Relaxed structures: InPd4BiSb2

The In and Sb atoms of InPd4BiSb2 were arranged in different patterns on the sites that they share. All patterns used one cell of 16 atoms with 6 of these sites, and the atoms and the lattice relaxed.

InPd4BiSb2 (Cm), Imm2 order, relaxed in r2SCAN:
{"group": "Cm", "cell": {"a": 8.13, "b": 11.48, "c": 4.143, "beta": 120.18}, "sites": [["Bi", "2a", 0.1537, 0, 0.6519], ["In", "2a", 0.1524, 0.5, 0.6506], ["Pd", "4b", 0.4823, 0.3706, 0.9822], ["Pd", "4b", 0.4983, 0.1256, 0.9988], ["Sb", "4b", 0.3249, 0.2497, 0.3264]]}

InPd4BiSb2 (Cm), Imm2 order, relaxed in PBEsol:
{"group": "Cm", "cell": {"a": 8.116, "b": 11.254, "c": 4.143, "beta": 120.32}, "sites": [["Bi", "2a", 0.1536, 0, 0.6523], ["In", "2a", 0.1515, 0.5, 0.6498], ["Pd", "4b", 0.4816, 0.371, 0.9817], ["Pd", "4b", 0.4989, 0.1259, 0.9991], ["Sb", "4b", 0.3255, 0.2481, 0.3268]]}

InPd4BiSb2 (Cc), relaxed in PBEsol:
{"group": "Cc", "cell": {"a": 8.139, "b": 11.267, "c": 8.201, "beta": 119.74}, "sites": [["Bi", "4a", 0.1541, 0.0058, 0.3271], ["In", "4a", 0.3227, 0.2372, 0.6639], ["Pd", "4a", 0.0049, 0.3758, 0.511], ["Pd", "4a", 0.0068, 0.3764, 0.9932], ["Pd", "4a", 0.466, 0.3733, 0.9863], ["Pd", "4a", 0.4817, 0.3691, 0.4884], ["Sb", "4a", 0.1565, 0.4877, 0.3267], ["Sb", "4a", 0.3245, 0.2428, 0.162]]}

InPd4BiSb2 (Cm), Cm order, relaxed in PBEsol:
{"group": "Cm", "cell": {"a": 8.188, "b": 11.215, "c": 8.182, "beta": 119.6}, "sites": [["Bi", "2a", 0.3246, 0.5, 0.6667], ["Bi", "2a", 0.3298, 0, 0.1795], ["In", "4b", 0.1619, 0.2594, 0.3364], ["Pd", "4b", 0.0008, 0.3763, 0.9958], ["Pd", "4b", 0.0041, 0.1246, 0.4988], ["Pd", "4b", 0.4848, 0.3722, 0.0081], ["Pd", "4b", 0.4897, 0.1293, 0.5181], ["Sb", "2a", 0.3265, 0, 0.669], ["Sb", "2a", 0.3289, 0.5, 0.1744], ["Sb", "4b", 0.1624, 0.2404, 0.8394]]}

InPd4BiSb2 (P1), relaxed in PBEsol:
16
Lattice="2.0534 5.607 -3.5474 2.0532 -5.6009 -3.538 -4.1239 0.0059 -7.0951" pbc="T T T"
In -0.028 -0.009 -9.542
Sb -2.063 -2.894 -8.328
In -2.048 2.923 -8.323
Pd -0.025 -1.453 -7.223
Pd 0.013 1.435 -7.195
Pd -0.007 -4.206 -7.121
Pd 0.087 4.225 -7.091
Bi 2.062 -0.082 -5.966
Bi -2.073 -0.011 -6.014
Sb -0.018 -2.813 -4.802
Sb -0.014 2.794 -4.824
Pd 2.072 4.176 -3.784
Pd 2.046 -4.153 -3.657
Pd 2.037 1.427 -3.563
Pd 1.955 -1.402 -3.478
Sb 0.005 0.123 -2.43
